Relaxed structures: amorphous Sn55Ga29Al16 oxide

A learned potential made each cell by melting and quenching, and DFT then relaxed it at 0 K.

A cell of the glass, with its volume free (Al6Ga10O64Sn20), relaxed in r2SCAN+rVV10:
100
Lattice="10.7673 0 0 0 10.7673 0 0 0 10.7673" pbc="T T T"
Sn 8.466 3.232 0.007
Ga 0.948 4.907 0.158
O 4.118 4.969 0.189
O 4.828 10.32 0.244
O 9.604 1.675 0.543
O 5.519 2.822 0.511
O 1.939 3.24 0.57
O 9.921 4.513 0.646
Sn 8.136 7.938 0.577
O 10.153 7.429 0.992
Ga 5.802 4.766 1.055
O 1.878 0.632 1.328
O 6.231 7.919 1.255
O 8.466 9.856 1.389
O 2.053 8.526 1.697
Sn 5.275 9.547 1.931
O 7.597 3.12 1.968
O 1.113 5.48 1.995
O 7.961 6.43 1.986
Ga 5.958 2.111 2.153
Sn 9.754 5.73 2.257
Sn 2.031 2.364 2.469
O 3.989 2.239 2.626
O 6.222 0.353 2.677
O 5.552 5.435 2.658
Al 1.9 10.117 2.72
Al 6.441 6.949 2.954
Sn 1.68 7.105 3.089
O 3.722 10.282 3.153
O 0.198 9.451 3.331
Sn 9.003 10.084 3.283
O 5.081 8.115 3.447
O 1.51 0.834 3.69
O 9.548 4.296 3.716
O 7.718 8.582 3.706
O 9.14 1.165 3.926
O 10.597 6.663 3.904
Sn 8.14 2.85 3.994
Ga 4.667 1.101 4.124
O 6.119 2.471 4.071
O 1.266 3.308 4.099
O 2.367 8.635 4.354
O 2.252 5.848 4.559
O 7.127 6.338 4.6
Al 4.169 9.057 4.628
Ga 0.421 4.905 4.677
Ga 0.542 9.161 5.229
O 5.104 10.443 5.292
O 3.418 1.759 5.396
O 9.373 9.574 5.412
Sn 1.323 1.682 5.472
Sn 7.962 7.948 5.612
O 7.733 3.641 5.854
O 4.402 4.674 5.906
Sn 6.314 5.072 5.925
Ga 2.751 6.932 5.984
O 4.283 7.944 6.113
O 10.186 2.102 6.31
O 1.031 7.729 6.278
O 0.817 10.676 6.255
O 10.727 4.906 6.479
Ga 9.572 0.297 6.663
O 7.714 0.914 6.729
Ga 5.996 0.021 6.887
Sn 3.884 3.031 6.883
O 6.893 9.071 6.896
O 1.863 2.925 6.99
O 6.632 6.69 7.082
O 9.22 7.405 7.068
O 5.416 1.824 7.445
Al 5.451 8.105 7.517
O 2.43 6.26 7.68
Sn 0.294 6.493 7.684
Sn 7.363 2.599 7.762
Sn 0.039 3.298 7.877
O 6.331 4.332 7.939
O 4.877 9.758 8.142
O 9.472 10.198 8.275
O 8.939 3.591 8.643
Al 8.953 8.444 8.553
O 3.638 3.928 8.701
Ga 6.866 5.858 8.916
O 0.275 1.669 8.996
O 5.135 6.995 8.989
O 0.6 4.852 9.051
O 10.664 7.865 9.051
Sn 3.512 5.92 9.298
O 3.252 1.227 9.534
O 8.218 6.948 9.494
Al 3.983 10.279 9.549
O 7.514 1.67 9.639
O 2.339 9.565 9.727
O 7.873 9.269 9.813
Sn 8.887 0.172 10.226
Sn 1.347 0.602 10.175
Sn 3.774 2.953 10.435
O 7.1 4.784 10.513
O 1.981 6.53 10.454
Sn 0.962 8.286 10.701
O 10.718 10.043 10.726

A cell of the glass, with its volume free (Al5Ga11O64Sn20), relaxed in r2SCAN+rVV10:
100
Lattice="10.5933 0 0 0 10.5933 0 0 0 10.5933" pbc="T T T"
O 7.08 4.884 0.229
O 10.528 7.802 0.422
O 9.204 1.633 0.592
O 3.501 2.715 0.59
Sn 8.651 3.62 0.562
Sn 0.514 5.843 0.616
O 1.388 0.837 0.72
O 4.932 9.975 0.664
Sn 4.167 4.746 0.948
O 2.189 4.761 0.935
O 6.557 7.913 0.91
Ga 4.663 8.07 0.942
Ga 1.641 2.824 1.025
Sn 6.926 9.919 1.32
Ga 5.038 1.866 1.597
O 10.556 3.916 1.662
O 8.856 6.413 1.682
Sn 10.325 0.494 1.812
O 8.788 9.654 1.873
O 6.764 1.161 2.263
O 5.23 3.646 2.257
O 3.383 8.406 2.263
O 0.931 6.673 2.421
Sn 10.027 8.074 2.385
O 8.049 3.812 2.597
O 4.187 5.894 2.715
O 0.582 9.618 2.789
O 1.782 2.449 2.866
O 4.1 1.007 3.038
Al 8.381 5.486 3.108
O 9.779 1.793 3.254
O 6.119 9.12 3.284
Sn 2.571 6.839 3.577
Sn 0.278 3.582 3.692
Sn 4.103 9.682 3.704
Sn 7.854 2.134 3.789
O 6.864 5.999 3.875
Sn 5.3 4.717 4.008
Al 2.677 1.62 4.117
O 8.963 7.65 4.13
O 1.916 4.929 4.157
O 9.771 5.214 4.21
Sn 7.02 7.949 4.638
O 2.354 10.542 4.554
O 6.232 3.045 4.673
O 1.092 7.848 4.726
O 3.898 7.915 4.739
O 7.217 0.716 5.139
O 1.139 2.681 5.338
O 10.028 0.177 5.394
O 3.684 2.413 5.366
O 8.93 2.931 5.402
O 4.241 5.156 5.572
Sn 10.265 6.678 5.615
O 4.866 10.216 5.596
Sn 1.056 9.702 5.844
Sn 5.459 1.563 5.865
Sn 2.553 4.184 5.958
O 6.06 7.262 6.242
Ga 8.431 10.51 6.311
O 7.946 8.779 6.354
Ga 10.328 1.894 6.539
O 1.207 5.759 6.642
O 8.665 6.009 6.648
Sn 4.485 8.456 6.682
Ga 8.427 4.094 6.849
O 2.567 8.955 6.929
O 0.012 8.18 7.098
O 1.041 0.689 7.345
O 6.714 4.089 7.405
O 10.118 3.543 7.497
Ga 7.63 7.326 7.6
O 8.811 1.043 7.665
O 3.711 6.793 7.704
O 5.684 1.615 7.821
O 2.525 3.725 7.861
Sn 1.785 7.352 7.938
O 5.179 9.143 8.395
Ga 0.711 4.263 8.674
Ga 4.845 5.959 8.833
O 6.512 6.596 8.867
Ga 6.325 3.177 8.962
O 3.331 1.015 9.07
O 8.684 7.686 9.186
Sn 5.274 0.244 9.341
Sn 1.401 0.363 9.305
Al 3.197 2.822 9.295
O 1.358 5.967 9.298
O 1.395 8.88 9.266
O 8.053 2.723 9.426
O 4.609 4.171 9.408
Al 8.628 0.992 9.489
Al 10.156 8.624 9.512
O 1.344 2.77 9.709
O 9.999 10.376 9.66
O 7.28 10.468 9.949
O 9.856 4.814 9.993
O 5.687 1.934 10.396
Ga 7.589 6.665 10.495
O 4.25 6.543 10.573

A cell of the glass, with its volume free (Al6Ga10O62Sn19), relaxed in r2SCAN+rVV10:
97
Lattice="10.5444 0 0 0 10.5444 0 0 0 10.5444" pbc="T T T"
O 3.318 3.178 0.15
O 3.639 6.337 0.163
O 0.56 2.731 0.345
Ga 5.306 7.153 0.326
O 8.988 9.076 0.661
Ga 4.244 9.917 0.779
Sn 2.129 1.579 0.942
O 1.637 5.195 1.143
O 0.674 8.052 1.12
O 5.792 2.348 1.182
O 6.101 9.865 1.202
O 8.321 1.078 1.301
O 7.264 4.968 1.322
Ga 9.488 7.222 1.349
Ga 2.317 6.944 1.46
Sn 7.663 2.967 1.587
O 3.043 8.77 1.665
O 3.578 0.702 2.085
Sn 0.34 4.045 2.138
O 5.622 7.215 2.099
O 0.482 0.172 2.178
O 1.711 2.606 2.631
O 10.073 5.833 2.575
O 8.089 7.43 2.59
O 9.342 2.964 2.685
Al 6.88 6.091 2.698
Ga 6.544 8.905 2.762
Ga 9.341 0.723 2.872
Sn 1.52 9.189 2.967
Sn 5.116 1.294 3.264
O 2.024 7.162 3.311
O 6.866 2.332 3.454
O 8.107 9.928 3.493
O 4.218 3.137 3.662
O 5.189 9.901 3.752
Al 2.507 3.303 4.014
O 1.288 4.563 4.1
O 6.653 5.194 4.135
O 10.512 8.364 4.117
Sn 0.476 6.346 4.392
O 6.56 7.896 4.487
Sn 8.55 8.262 4.582
O 9.78 1.252 4.682
O 1.865 10.162 4.736
Sn 5.896 3.565 4.879
O 9.077 6.245 5.021
Ga 5.066 8.686 5.234
O 5.414 1.596 5.422
O 3.481 7.907 5.438
O 2.124 2.412 5.496
Ga 0.82 1.058 5.63
Ga 8.655 2.096 5.95
O 7.605 3.601 6.049
O 4.551 4.308 6.162
Ga 7.943 5.472 6.217
Sn 1.89 8.694 6.228
O 0.876 6.938 6.427
O 8.819 8.42 6.499
O 7.804 0.659 6.765
O 5.672 9.18 6.935
O 6.491 6.248 7.021
O 0.679 10.314 7.027
O 3.601 0.613 7.061
O 10.103 2.318 7.052
Sn 3.296 2.786 7.076
Sn 5.797 0.632 7.251
Al 5.02 5.253 7.698
Sn 9.13 9.855 7.744
O 5.082 2.442 7.903
O 8.818 5.522 7.908
Al 6.241 7.808 8.091
O 2.575 8.839 8.123
O 3.381 4.478 8.225
O 4.569 6.904 8.152
O 1.805 2.12 8.434
Sn 10.485 6.511 8.461
Sn 2.387 0.205 8.594
O 7.459 9.151 8.745
O 0.534 4.475 8.82
O 10.337 8.538 8.87
Sn 10.209 2.611 9.042
Al 3.304 7.561 9.119
O 5.916 4.433 9.202
O 1.776 6.649 9.24
O 9.433 0.575 9.32
O 6.384 0.955 9.305
Sn 7.751 5.215 9.735
O 6.716 6.958 9.732
Sn 5.124 2.548 9.896
Sn 2.276 4.707 9.855
O 4.509 8.635 9.976
O 3.753 0.754 10.067
O 8.494 3.339 10.063
O 9.435 6.221 10.324
O 1.369 10.505 10.314
Sn 7.616 10.346 10.428
Al 0.04 9.337 10.497

A cell of the glass, with its volume free (Al6Ga10O64Sn20), relaxed in r2SCAN+rVV10:
100
Lattice="10.6214 0 0 0 10.6214 0 0 0 10.6214" pbc="T T T"
O 7.372 1.778 0.332
Sn 7.643 3.878 0.516
O 10.364 8.608 0.517
Al 5.601 1.626 0.692
O 3.715 1.817 0.821
Sn 0.721 3.957 0.799
Sn 4.234 4.602 0.763
O 5.82 5.752 0.812
O 2.278 10.019 0.829
O 9.465 3.148 0.974
Sn 4.819 7.537 0.979
Ga 8.168 8.208 1.018
O 9.903 0.33 1.338
O 3.2 6.453 1.397
O 2.642 3.93 1.653
O 6.511 8.028 1.861
O 6.262 3.355 2.049
O 0.447 5.614 2.017
O 8.08 5.122 2.107
O 4.263 9.045 2.22
Ga 2.581 2.126 2.331
O 0.788 2.546 2.329
Ga 10.436 9.278 2.337
O 5.662 0.875 2.363
Ga 9.708 1.868 2.357
O 9.196 7.888 2.582
Al 2.689 9.702 2.646
O 1.468 8.419 2.662
Sn 6.034 9.638 3.038
O 7.947 10.003 2.953
Al 6.601 5.112 3.132
Sn 1.968 6.499 3.136
O 4.833 5.05 3.179
O 2.685 0.684 3.318
Sn 9.451 6.071 3.306
O 8.488 1.86 3.74
Sn 6.392 2.215 3.756
O 10.557 10.302 4.043
O 7.473 6.363 4.189
O 2.057 4.38 4.367
O 0.456 6.582 4.51
O 6.826 3.986 4.631
O 9.596 4.515 4.633
O 3.397 6.643 4.584
O 5.791 8.512 4.631
O 2.823 9.3 4.632
Sn 8.603 10.587 4.692
O 4.513 2.57 4.8
Sn 3.959 4.614 4.893
O 6.335 0.607 5.003
Ga 1.331 10.133 5.364
Ga 0.639 4.801 5.501
Al 7.035 7.445 5.605
Al 8.139 4.623 5.652
Sn 4.072 8.258 5.69
O 8.268 8.807 5.724
O 2.395 0.781 6.274
Sn 4.635 1.148 6.324
O 9.196 0.621 6.455
O 7.896 6.112 6.591
O 5.457 7.164 6.615
O 0.464 9.019 6.645
O 0.715 3.041 6.909
O 8.682 3.563 6.927
O 4.154 4.754 6.859
O 0.535 5.551 7.189
O 2.884 7.494 7.195
O 4.847 9.931 7.162
O 6.211 2.329 7.266
Ga 8.096 1.862 7.461
Ga 0.977 7.379 7.513
Sn 9.147 9.324 7.512
Sn 1.804 1.785 7.963
O 3.783 2.169 7.97
Sn 4.291 6.491 8.203
O 7.303 8.278 8.153
Sn 5.097 3.66 8.342
O 9.7 7.428 8.285
O 7.585 0.203 8.353
Sn 10.208 3.896 8.411
O 6.015 5.487 8.626
Sn 7.844 6.372 8.595
O 9.267 2.094 8.934
Sn 6.053 9.624 8.917
O 2.203 0.2 9.11
O 10.159 10.188 9.064
O 8.308 4.5 9.325
O 1.409 7.766 9.343
O 3.627 4.966 9.436
O 1.129 2.892 9.614
O 4.809 8.02 9.62
O 0.208 5.226 9.939
Ga 1.068 9.487 10.015
O 5.051 0.237 10.148
Ga 10.403 7.029 10.119
Sn 8.787 0.562 10.208
O 5.523 3.262 10.3
Al 3.309 0.415 10.463
O 8.478 6.8 10.502
O 7.526 9.618 10.606

A cell of the glass, with its volume free (Al5Ga11O64Sn20), relaxed in r2SCAN+rVV10:
100
Lattice="10.7446 0 0 0 10.7446 0 0 0 10.7446" pbc="T T T"
O 7.248 2.627 0.011
O 0.281 8.22 0.077
Sn 6.951 6.772 0.225
O 4.39 2.986 0.284
Al 10.031 6.622 0.333
Ga 9.614 9.551 0.315
O 0.299 0.033 0.432
O 2.361 1.628 0.361
O 2.562 4.917 0.416
O 8.583 7.978 0.596
O 5.786 5.197 0.711
O 8.588 5.523 0.704
O 10.073 2.486 0.848
O 2.867 7.313 0.843
Sn 6.871 0.795 0.961
Sn 1.811 9.04 1.356
Al 3.723 1.957 1.545
Sn 8.464 3.609 1.45
O 0.367 6.003 1.61
O 3.899 9.483 1.681
O 6.704 9.743 1.961
O 5.173 1.113 2.122
Sn 10.213 0.944 2.2
O 6.641 7.079 2.219
O 9.475 9.802 2.225
O 8.186 1.59 2.285
Sn 2.405 5.929 2.251
Al 5.863 5.491 2.648
O 6.924 4.047 2.749
Sn 8.068 8.444 2.779
O 1.408 10.482 2.774
O 2.978 2.669 2.943
Ga 5.09 10.122 2.873
O 9.445 4.256 3.052
Al 10.411 5.72 3.225
O 1.907 7.899 3.152
O 4.168 5.64 3.29
O 9.577 7.298 3.436
O 10.718 1.89 3.825
O 1.321 5.266 3.848
Sn 1.831 2.013 4.347
Sn 8.022 4.537 4.487
O 6.406 5.739 4.474
Sn 1.657 9.366 4.479
O 5.038 9.615 4.57
O 7.717 8.448 4.782
O 9.846 5.535 5.027
O 2.555 0.358 5.192
O 10.543 9.409 5.175
Ga 4.722 5.581 5.304
O 8.142 0.312 5.408
Sn 9.47 7.63 5.608
O 8.005 3.106 5.746
Sn 6.564 9.932 5.764
O 1.841 3.236 5.919
Sn 1.043 5.174 5.875
O 5.029 3.884 6.197
O 3.012 5.596 6.297
O 2.442 8.895 6.336
O 0.47 1.074 6.583
O 0.49 7.003 6.587
O 5.666 0.8 6.714
O 8.203 6.319 6.696
O 5.102 6.987 6.659
Sn 9.538 10.726 6.746
Sn 6.589 2.594 6.977
Ga 2.001 10.662 7.054
O 10.571 4.252 7.247
Ga 3.676 7.951 7.38
Ga 3.733 4.217 7.501
Ga 6.769 7.262 7.51
O 9.512 8.777 7.452
O 6.86 9.054 7.47
Ga 0.856 2.703 7.589
O 8.502 1.368 7.923
O 7.126 4.056 8.284
Sn 8.927 5.14 8.265
Ga 4.72 0.612 8.366
O 2.845 0.901 8.368
Sn 0.544 7.963 8.434
O 4.329 9.427 8.36
O 5.134 2.49 8.487
O 2.296 3.611 8.508
O 0.856 9.941 8.457
O 2.507 7.22 8.697
O 4.465 5.129 8.999
O 0.46 1.747 9.148
O 7.405 6.48 9.074
O 10.216 6.454 9.265
O 9.425 3.864 9.646
Sn 9.293 1.911 9.706
Al 1.57 0.476 9.847
Sn 5.795 3.838 9.902
Ga 3.453 6.297 10.103
O 5.526 0.221 10.17
O 5.162 7.514 10.24
Ga 2.626 3.286 10.299
Sn 4.434 9.318 10.436
O 2.517 9.774 10.375
O 8.436 0.163 10.475

A cell of the glass, with its volume free (Al6Ga10O62Sn19), relaxed in r2SCAN+rVV10:
97
Lattice="10.5972 0 0 0 10.5972 0 0 0 10.5972" pbc="T T T"
O 6.552 1.555 0.219
O 0.206 2.153 0.153
O 9.097 5.814 0.164
O 10.36 8.126 0.298
O 3.508 2.535 0.357
O 5.125 9.13 0.384
O 6.599 4.206 0.53
O 8.105 9.085 0.55
Sn 2.04 1.26 0.811
Ga 4.439 4.119 0.86
O 4.432 6.192 1.016
O 2.48 8.405 1.001
Sn 6.708 10.35 1.043
Sn 2.357 6.345 1.232
O 0.355 10.569 1.404
O 6.702 7.075 1.485
Sn 8.689 7.29 1.508
Al 3.953 9.325 1.761
Sn 7.166 2.852 1.896
O 3.108 0.175 1.99
O 8.137 1.047 1.996
Sn 10.059 1.677 2.099
O 2.911 4.614 2.06
Sn 0.751 8.772 2.142
O 5.214 3.166 2.345
O 0.826 6.752 2.435
O 1.354 2.265 2.463
O 9.227 3.537 2.47
O 5.58 10.143 2.645
O 9.396 8.542 2.943
Sn 5.565 6.968 3.085
O 3.889 8.079 3.137
O 8.491 6.078 3.294
Ga 2.248 3.537 3.371
O 7.14 2.874 3.949
O 1.354 9.432 3.962
O 9.789 1.168 4.052
Sn 9.742 4.753 4.116
Ga 5.213 3.236 4.216
O 5.637 5.361 4.181
O 6.711 8.241 4.162
Al 5.855 10.124 4.391
O 0.984 4.226 4.594
Sn 8.623 7.666 4.682
O 5.098 1.247 4.835
O 3.432 3.485 4.751
Ga 2.898 8.909 4.835
O 7.449 10.54 5.028
O 10.364 6.522 5.133
Sn 8.267 1.865 5.246
Sn 0.351 0.095 5.345
O 1.637 1.574 5.323
O 4.617 9.334 5.439
O 9.033 3.732 5.793
Al 6.229 5.342 5.858
O 2.9 7.408 5.918
O 9.466 8.989 5.925
O 5.811 3.65 6.099
O 7.675 6.402 6.057
Sn 1.897 3.228 6.297
O 1.704 9.715 6.422
O 9.533 0.877 6.629
Sn 1.166 6.637 6.592
Sn 5.099 1.848 6.705
O 7.108 1.444 6.979
O 5.167 6.176 6.972
Sn 8.031 10.041 6.951
O 2.403 5.075 7.09
Sn 4.66 8.162 7.167
O 6.708 8.517 7.333
O 3.348 2.497 7.459
Al 9.393 4.032 7.612
O 0.388 3.004 7.709
O 10.423 5.561 7.747
Al 7.616 6.932 7.85
O 3.931 9.742 8.082
O 7.971 5.063 8.162
Ga 3.853 5.472 8.233
O 1.221 7.824 8.284
Sn 1.979 9.78 8.386
O 9.041 7.806 8.587
O 5.327 1.669 8.678
O 8.748 2.706 8.842
O 7.981 10.509 8.93
Ga 7.188 1.661 9.009
Ga 10.409 1.737 8.978
O 3.983 7.199 8.954
O 0.073 10.415 8.953
Al 3.765 2.369 9.222
O 2.417 0.931 9.4
O 4.309 4.186 9.415
O 6.664 6.739 9.404
Sn 10.582 6.616 9.476
Ga 9.296 9.334 9.715
Ga 7.527 5.17 9.941
O 1.569 5.668 10.167
Ga 5.27 7.374 10.378
